Crystal record: Ti2NbMo3 (R-3m)

Ti2NbMo3 was derived from Hf2NbMo3 (R-3m; itself a constructed crystal) by replacing Hf by Ti.

We optimised the atoms and lattice with plane-wave r2SCAN in our DFT code, keeping the symmetry. We then ran all-electron LDA (VWN)+SOC (FLEUR) on the result. For comparison we relaxed it with the hybrid HSE06 (our DFT code) and PBEsol (our DFT code).

Computing times, on virtual CPUs of a shared AMD EPYC server
Method | k-points | One run
r2SCAN (our DFT code) | 8×8×8 | 43 s on 1 CPU
PBEsol (our DFT code) | 8×8×8 | 30 s on 1 CPU
LDA (VWN)+SOC (FLEUR) | 8×8×8 | not given
mBEEF (VASP) | 8×8×8 | not given
r2SCAN+rVV10 (our DFT code) | 8×8×8 | 26 s on 1 CPU
HSE06 (our DFT code) | 7×7×7 | 42 s on 4 CPUs
One run is the wall time to compute the 6-atom cell from scratch, at fixed geometry with those k-points, plus any analysis of its bands, orbitals and charges, which differs between methods.

HSE06 tends to make a metal's bands too wide and its moments too large, so a GGA is often nearer to measurement. The density of states is a broadened average over interpolated bands, and can be 20% or more from the value at the Fermi level itself.

data_Ti2NbMo3
_symmetry_space_group_name_H-M 'R-3m'
_symmetry_Int_Tables_number 166
_cell_length_a 5.228
_cell_length_b 5.228
_cell_length_c 13.101
_cell_angle_alpha 90
_cell_angle_beta 90
_cell_angle_gamma 120
loop_
_atom_site_label
_atom_site_fract_x
_atom_site_fract_y
_atom_site_fract_z
Nb1 0 0 0
Mo1 0 0.5 0.5
Ti1 0 0 0.3759

Property | r2SCAN | HSE06 | PBEsol | LDA (VWN)+SOC
Formation energy (eV/atom) | 0.026 | 0.035 | 0.037 | n/a
Volume per atom (Å³) | 17.23 | 16.96 | 16.86 | n/a
Bulk modulus (GPa) | 188 | 201 | 192 | n/a
Density of states at E_F (states/eV per atom) | 0.62 | 0.46 | 0.65 | 0.68
Shear modulus (GPa) | 65 | 70 | 65 | n/a
Debye temperature from elasticity (K) | 376 | 392 | 377 | n/a
Highest phonon at Γ (cm⁻¹) | n/a | 361 | 365 | n/a

It has no band gap in r2SCAN, and the states at the Fermi level are mainly Ti d and Mo d. It has none in HSE06 either.

At 0 K, PBEsol finds no imaginary vibration at the zone centre. In r2SCAN it is unstable against its elements.